Relaxed structures from a DFT study of an N dangling bond (backed by three Ga) near the interface of Al2SiO5 on GaN(0001)

They can include metastable forms and reference structures, such as a clean host or a free molecule. Learned potentials proposed many of the starting structures, and made any amorphous part.

A periodic cell (Al60Ga150H7N150O152Si30, net moment 1 μB), relaxed in HSE06:
549
Lattice="11.037 11.47 0 -11.92 11.47 0 0.5053 -0.5656 23.5528" pbc="T T T"
N -8.34 12.393 0.04
N 3.142 12.396 0.038
N 0.465 1.664 0.068
N 2.693 3.964 0.099
N -3.407 5.552 0.085
N -1.199 7.846 0.075
N -4.245 8.602 0.057
N 7.234 8.605 0.052
N -10.486 10.138 0.051
N 0.992 10.137 0.052
N -2.1 10.869 0.084
N 9.377 10.87 0.084
N 0.023 13.135 0.067
N 2.254 15.433 0.096
N -1.637 19.319 0.07
N -3.853 17.01 0.269
Ga 3.629 7.539 0.541
Ga -3.464 12.191 0.497
Ga 8.015 12.196 0.498
Ga -6.543 12.957 0.502
Ga 4.94 12.965 0.499
Ga -4.36 15.173 0.543
Ga 7.129 15.202 0.549
Ga 3.193 19.005 0.54
Ga 1.417 5.299 0.637
Ga -1.608 6.006 0.622
Ga -4.788 6.823 0.632
Ga -5.633 9.832 0.568
Ga 5.846 9.837 0.564
Ga -8.664 10.556 0.601
Ga 2.815 10.558 0.598
Ga -1.24 14.474 0.649
Ga -7.415 15.985 0.589
Ga 4.066 15.985 0.586
Ga 0.981 16.768 0.635
Ga -2.021 17.481 0.613
Ga -5.248 18.309 0.624
Ga -0.796 3.004 0.651
Ga 0.583 8.333 0.664
Ga -2.546 9.08 0.73
Ga -11.814 11.38 0.723
Ga -0.336 11.381 0.723
Ga -9.681 13.663 0.698
Ga 1.798 13.663 0.696
Ga 0.146 19.804 0.663
Ga -2.987 20.55 0.728
N -3.882 3.739 2.518
N -7.864 7.561 2.538
N 3.612 7.563 2.538
N -5.634 9.88 2.533
N 5.845 9.882 2.53
N -3.452 12.156 2.481
N 8.027 12.159 2.481
N -6.527 12.912 2.483
N 4.953 12.916 2.48
N -4.327 15.2 2.523
N -0.792 2.98 2.596
N 1.425 5.296 2.588
N -1.656 6.039 2.577
N -4.759 6.809 2.588
N 0.559 8.333 2.595
N -2.535 9.099 2.645
N -8.723 10.617 2.561
N 2.755 10.618 2.56
N -11.827 11.379 2.64
N -0.348 11.379 2.639
N -9.631 13.662 2.621
N 1.848 13.662 2.619
N -1.233 14.449 2.595
N -7.413 15.968 2.559
N 4.068 15.968 2.556
N 0.986 16.765 2.586
N -2.089 17.511 2.578
N -5.206 18.284 2.59
N 0.119 19.804 2.595
N -2.976 20.57 2.643
Ga -2.571 2.468 3.176
Ga 2.747 3.997 3.198
Ga -0.338 4.767 3.217
Ga -3.436 5.524 3.185
Ga -6.536 6.288 3.174
Ga 4.939 6.288 3.175
Ga 1.882 7.063 3.237
Ga -1.207 7.816 3.236
Ga -4.326 8.592 3.208
Ga 7.153 8.596 3.208
Ga -7.401 9.339 3.18
Ga 4.078 9.34 3.178
Ga -10.476 10.116 3.24
Ga 1.002 10.116 3.239
Ga -2.131 10.897 3.227
Ga 9.348 10.899 3.227
Ga -5.207 11.656 3.172
Ga 6.272 11.658 3.17
Ga -8.278 12.394 3.201
Ga 3.202 12.395 3.198
Ga -3.011 13.934 3.177
Ga -6.093 14.695 3.167
Ga 5.39 14.698 3.164
Ga 2.309 15.467 3.197
Ga -0.776 16.234 3.217
Ga -3.878 16.994 3.173
Ga 1.442 18.532 3.236
Ga -1.647 19.289 3.236
Ga 0.525 1.701 3.253
Ga 0.085 13.171 3.252
N -2.556 2.463 5.132
N -3.432 5.524 5.143
N -6.533 6.29 5.133
N 4.944 6.29 5.134
N -7.408 9.35 5.144
N 4.071 9.351 5.143
N -5.201 11.652 5.133
N 6.278 11.653 5.132
N -2.997 13.932 5.133
N -6.088 14.699 5.125
N 5.392 14.7 5.123
N -3.873 16.994 5.136
N 0.537 1.695 5.198
N 2.742 3.988 5.156
N -0.336 4.759 5.162
N 1.868 7.063 5.182
N -1.211 7.829 5.181
N -4.323 8.593 5.16
N 7.156 8.595 5.16
N -10.491 10.121 5.187
N 0.988 10.122 5.186
N -2.115 10.891 5.173
N 9.363 10.891 5.172
N -8.289 12.4 5.159
N 3.19 12.401 5.157
N 0.096 13.165 5.197
N 2.302 15.459 5.155
N -0.777 16.228 5.162
N 1.427 18.532 5.181
N -1.653 19.3 5.181
Ga 0.094 -0.09 5.829
Ga 2.31 2.209 5.811
Ga -0.793 2.977 5.787
Ga -3.882 3.736 5.765
Ga 4.509 4.509 5.771
Ga 1.431 5.271 5.794
Ga -1.662 6.036 5.776
Ga -4.772 6.799 5.767
Ga 6.708 6.799 5.764
Ga -7.835 7.567 5.796
Ga 3.643 7.568 5.796
Ga 0.555 8.342 5.827
Ga -2.555 9.099 5.795
Ga 8.924 9.1 5.795
Ga -5.651 9.867 5.788
Ga 5.828 9.867 5.788
Ga -8.723 10.618 5.82
Ga 2.755 10.619 5.818
Ga -0.347 11.38 5.829
Ga -3.439 12.16 5.794
Ga 8.04 12.16 5.793
Ga -6.529 12.924 5.779
Ga 4.95 12.925 5.777
Ga 1.869 13.679 5.81
Ga -1.234 14.447 5.787
Ga -4.323 15.207 5.763
Ga 4.069 15.979 5.771
Ga 0.99 16.741 5.794
Ga -2.105 17.506 5.773
Ga 0.114 19.812 5.827
N -0.784 2.977 7.737
N -3.88 3.733 7.719
N 4.501 4.511 7.724
N 1.434 5.275 7.741
N -1.649 6.039 7.719
N -4.776 6.797 7.718
N 6.703 6.797 7.715
N -7.835 7.564 7.741
N 3.644 7.564 7.741
N -2.551 9.095 7.748
N 8.928 9.095 7.748
N -5.655 9.87 7.742
N 5.823 9.87 7.742
N -3.426 12.158 7.743
N 8.053 12.159 7.742
N -6.54 12.932 7.726
N 4.939 12.933 7.725
N -1.226 14.447 7.737
N -4.321 15.203 7.717
N 4.06 15.981 7.724
N 0.993 16.744 7.741
N -2.091 17.508 7.716
N 0.086 -0.095 7.794
N 2.304 2.204 7.78
N 0.566 8.359 7.779
N -8.732 10.616 7.784
N 2.746 10.616 7.783
N -0.355 11.375 7.794
N 1.862 13.674 7.779
N 0.124 19.828 7.779
Ga -3.429 5.534 8.304
Ga -5.206 11.666 8.344
Ga 6.272 11.667 8.343
Ga -3.871 17.003 8.303
Ga 0.522 1.698 8.39
Ga -2.545 2.475 8.371
Ga 2.751 4.005 8.389
Ga -0.328 4.76 8.354
Ga -6.536 6.281 8.397
Ga 4.943 6.281 8.396
Ga 1.887 7.058 8.385
Ga -1.207 7.825 8.359
Ga -4.327 8.581 8.358
Ga 7.152 8.58 8.356
Ga -7.411 9.328 8.425
Ga 4.068 9.328 8.425
Ga -2.132 10.869 8.421
Ga 9.347 10.869 8.421
Ga -8.281 12.393 8.408
Ga 3.198 12.393 8.407
Ga 0.08 13.168 8.39
Ga -2.986 13.945 8.371
Ga -6.099 14.718 8.36
Ga 5.379 14.718 8.36
Ga 2.309 15.475 8.389
Ga -0.77 16.23 8.353
Ga 1.446 18.528 8.385
Ga -1.648 19.294 8.358
Ga -10.49 10.138 8.468
Ga 0.989 10.139 8.468
N -3.406 5.547 10.23
N -3.848 17.015 10.229
N -2.53 2.492 10.332
N -0.312 4.755 10.304
N 1.893 7.054 10.317
N -1.172 7.812 10.296
N -4.339 8.568 10.297
N 7.14 8.568 10.296
N -5.211 11.697 10.267
N 6.268 11.697 10.266
N -2.972 13.962 10.332
N -6.106 14.736 10.307
N 5.372 14.736 10.307
N -0.754 16.224 10.303
N 1.451 18.523 10.317
N -1.615 19.281 10.295
N 0.503 1.694 10.354
N 2.739 4.005 10.358
N 4.938 6.258 10.355
N -7.411 9.297 10.378
N 4.067 9.299 10.378
N -2.172 10.859 10.4
N 9.308 10.86 10.4
N -8.281 12.386 10.378
N 3.197 12.387 10.377
N 0.061 13.163 10.354
N 2.296 15.475 10.358
N 4.496 17.727 10.357
N -10.503 10.172 10.482
N 0.976 10.172 10.482
Ga -1.649 6.039 10.846
Ga -2.091 17.508 10.846
Ga 2.287 2.205 10.883
Ga -3.881 3.794 10.851
Ga -4.762 6.776 10.883
Ga 6.718 6.776 10.883
Ga 0.58 8.323 10.939
Ga -5.636 9.884 10.895
Ga 5.842 9.884 10.893
Ga -6.517 12.938 10.936
Ga 4.962 12.938 10.935
Ga 1.845 13.674 10.883
Ga -4.323 15.263 10.851
Ga 0.138 19.793 10.938
Ga -0.779 3.007 10.973
Ga 4.497 4.507 11.04
Ga 1.43 5.301 10.954
Ga -2.571 9.018 10.994
Ga 8.908 9.018 10.993
Ga -0.436 11.409 11.042
Ga 11.043 11.409 11.042
Ga -3.483 12.187 10.957
Ga 7.996 12.187 10.957
Ga -1.22 14.477 10.973
Ga 4.055 15.976 11.04
Ga 0.987 16.771 10.955
Ga -7.844 7.519 11.106
Ga 3.635 7.52 11.104
Ga -8.666 10.593 11.108
Ga 2.813 10.594 11.109
H -2.458 8.655 12.479
H -2.9 20.125 12.478
O -5.473 10.342 12.607
O 6.005 10.339 12.605
O 2.233 2.092 12.745
O -3.906 3.831 12.699
O -1.686 5.67 12.69
O -4.628 6.409 12.67
O 0.96 8.19 12.747
O 1.793 13.558 12.745
O -4.346 15.299 12.7
O -2.128 17.141 12.691
O -5.073 17.874 12.669
O 0.512 19.658 12.746
O -3.577 12.559 12.826
O 7.902 12.559 12.826
O -6.465 13.294 12.797
O 5.014 13.295 12.796
O -0.394 0.383 12.895
O -0.371 3.162 12.878
O 4.157 4.162 12.913
O 1.18 5.458 12.855
O 3.56 7.073 12.881
O -8.187 10.457 12.878
O 3.289 10.466 12.88
O -0.836 11.851 12.895
O -0.813 14.631 12.879
O 3.714 15.631 12.913
O 0.736 16.926 12.855
O 3.115 18.54 12.882
Al -4.809 13.735 13.416
Al 6.67 13.736 13.413
Al 0.615 1.782 13.512
Al -0.342 4.836 13.484
Al -3.282 5.432 13.498
Al 0.174 13.249 13.512
Al -0.786 16.304 13.486
Al -3.724 16.9 13.498
Al -8.056 13.712 13.6
Al 3.423 13.712 13.598
Al 2.154 6.65 13.785
Al 1.709 18.117 13.786
Al -2.417 11.662 13.877
Al 9.062 11.661 13.876
O -3.334 10.098 13.998
O 8.144 10.097 13.997
Si -5.019 10.079 14.09
Si 6.459 10.076 14.088
Si 0.556 8.819 14.178
Si 0.112 20.288 14.177
Al -5.117 7.044 14.272
Al 6.361 7.042 14.271
Si 4.28 4.765 14.442
O -10.138 10.196 14.448
Si -8.609 10.802 14.376
Si 2.869 10.806 14.379
Si 3.837 16.236 14.442
O -0.98 8.883 14.466
O 1.341 10.196 14.453
O -1.423 20.355 14.47
O -3.345 7.039 14.607
O -5.523 8.649 14.615
O 5.955 8.647 14.614
O -8.465 12.37 14.646
O -3.786 18.508 14.605
O 3.017 12.375 14.653
O 5.561 5.603 14.831
Al -2.639 8.638 14.836
Al 8.837 8.637 14.837
O 5.116 17.076 14.829
O -2.711 4.489 14.872
O -3.151 15.956 14.872
O 2.955 5.51 15.098
O 1.158 7.535 15.067
O -4.798 13.874 15.089
O 6.683 13.874 15.085
O -7.822 14.723 15.131
O 3.659 14.723 15.13
O 2.508 16.975 15.097
O 0.715 19.005 15.068
O 0.784 1.721 15.184
O -5.432 11.183 15.159
O 6.046 11.18 15.158
O 0.345 13.187 15.183
O -0.281 5.255 15.26
O -0.725 16.726 15.262
O -2.202 12.236 15.454
O 9.279 12.231 15.454
O -7.916 10.289 15.833
O 3.562 10.29 15.835
Si -1.705 4.765 16.026
Si -2.149 16.236 16.029
Al 0.108 6.764 16.427
O -2.859 9.243 16.404
O 8.615 9.24 16.405
Al -0.336 18.234 16.428
Al 1.091 0.849 16.576
Al -6.297 11.094 16.644
Al 5.184 11.088 16.645
Al 0.65 12.335 16.587
Si -5.229 13.91 16.584
Si 6.253 13.909 16.581
Al -8.26 13.871 16.741
Al 3.235 13.859 16.733
O -6.592 12.988 16.84
O 4.893 12.983 16.837
O -1.369 3.379 16.851
O -10.688 10.602 16.884
O 0.789 10.614 16.892
O -1.817 14.855 16.863
O 1.766 3.52 16.967
Al 2.778 5.043 16.965
O -1.772 6.119 16.956
Al -2.421 12.822 17.007
Al 9.062 12.825 17.005
O 1.3 14.994 16.979
Al 2.325 16.503 16.963
O -2.218 17.591 16.956
O -5.315 15.358 17.232
O 6.159 15.355 17.229
O -9.206 12.464 17.302
O 2.276 12.47 17.307
O 1.47 6.192 17.416
O -0.302 8.175 17.373
Al -8.809 10.646 17.383
Al 2.669 10.649 17.385
O 1.028 17.663 17.415
O -0.745 19.641 17.38
O -4.126 13.091 17.543
O 7.355 13.09 17.538
Al 0.232 3.252 17.696
O 4.009 3.885 17.744
O 3.895 6.608 17.704
O 6.712 6.778 17.75
Al -0.226 14.731 17.722
O 3.562 15.346 17.737
O 3.455 18.076 17.698
O -4.763 6.77 17.753
Si -3.324 9.701 17.822
Si 8.154 9.703 17.822
O -4.934 10.134 17.764
O 6.544 10.137 17.765
O -0.166 1.397 17.874
O -0.614 12.872 17.884
Si 0.408 9.44 17.962
Si -0.031 20.906 17.963
Al -3.04 6.732 18.228
O -9.44 9.059 18.184
O 2.036 9.061 18.184
O -7.254 10.801 18.204
O 4.224 10.802 18.206
O -2.54 11.189 18.222
O 8.94 11.189 18.221
Al -3.484 18.208 18.227
Al 1.981 18.797 18.448
Si -6.157 6.891 18.531
Si 5.322 6.894 18.534
Al 2.418 7.329 18.452
Al 5.109 15.547 18.598
Al -6.362 15.551 18.602
O -3.019 8.444 18.805
O 8.456 8.448 18.808
O -0.16 4.101 19.157
Al -6.029 10.055 19.214
Al 5.449 10.057 19.215
O -0.225 10.2 19.202
Al 10.319 11.623 19.247
O -0.612 15.58 19.185
O -0.661 21.674 19.2
O -2.636 5.314 19.273
O -6.505 8.301 19.274
O 4.972 8.303 19.278
Al -1.163 11.621 19.251
O -3.087 16.795 19.277
Al -4.384 13.203 19.404
Al 7.1 13.202 19.399
O -2.313 2.548 19.469
O -2.766 14.031 19.49
O 5.379 5.581 19.56
O 5.753 14.285 19.645
O 4.928 17.048 19.556
Si -1.707 4.092 19.665
O -5.726 14.29 19.652
Si -2.165 15.578 19.691
O -4.819 11.547 19.974
O 6.661 11.55 19.978
O 2.069 6.961 20.055
O 1.632 18.432 20.051
O -0.789 0.903 20.899
O -1.235 12.377 20.899
O -6.129 10.018 21.077
O 5.349 10.02 21.078
O 1.417 2.571 21.327
O -1.344 3.819 21.293
O 2.323 4.728 21.325
O -2.089 7.304 21.317
O -10.176 11.1 21.318
O 1.296 11.096 21.317
O 7.22 13.453 21.349
O 0.977 14.038 21.322
O -1.794 15.299 21.314
O 1.882 16.196 21.319
O -2.521 18.785 21.308
O -5.131 7.49 21.36
O 6.348 7.492 21.36
O -8.553 9.044 21.377
O 2.923 9.04 21.378
O -3.447 9.842 21.354
O 8.032 9.84 21.353
O -4.268 13.439 21.358
O -7.316 14.086 21.426
O 4.166 14.091 21.423
Al -2.041 2.148 21.53
Al -5.822 5.872 21.517
Al 5.665 5.87 21.518
O 0.294 6.032 21.487
Si 2.411 6.358 21.503
O 4.046 6.679 21.512
Al -6.874 8.435 21.541
Al 4.605 8.434 21.538
O 0.23 8.649 21.469
Si -4.726 10.794 21.482
Si 6.754 10.792 21.482
Al -2.491 13.626 21.529
Si -5.686 14.405 21.525
Si 5.796 14.407 21.519
O -5.232 15.944 21.529
O 6.245 15.95 21.508
O -0.133 17.508 21.49
Si 1.962 17.827 21.501
O 3.6 18.15 21.514
O -0.205 20.123 21.466
Al 0.465 4.236 21.596
Al 0.022 15.704 21.583
Al -3.554 8.129 21.713
Al 7.929 8.124 21.707
Al 0.83 0.993 21.765
Al 3.048 3.209 21.807
Si -9.958 9.595 21.83
Si 1.517 9.591 21.831
Al 0.385 12.463 21.764
Al 2.607 14.678 21.804
Si -0.605 7.317 21.874
Si -1.041 18.792 21.868
H -2.941 5.001 22.62
H -1.59 10.222 22.62
H 9.887 10.224 22.621
H -7.886 11.83 22.575
H 3.595 11.832 22.573
N -4.746 11.123 23.257
N 6.735 11.127 23.254
N -2.013 1.933 23.43
N 2.311 6.525 23.379
N -2.456 13.397 23.428
N -5.616 14.152 23.428
N 5.872 14.16 23.423
N 1.872 17.994 23.38
N 0.21 4.173 23.529
N -6.008 5.715 23.54
N 5.462 5.717 23.541
N -6.852 8.74 23.505
N 4.627 8.741 23.503
N -0.223 15.64 23.523
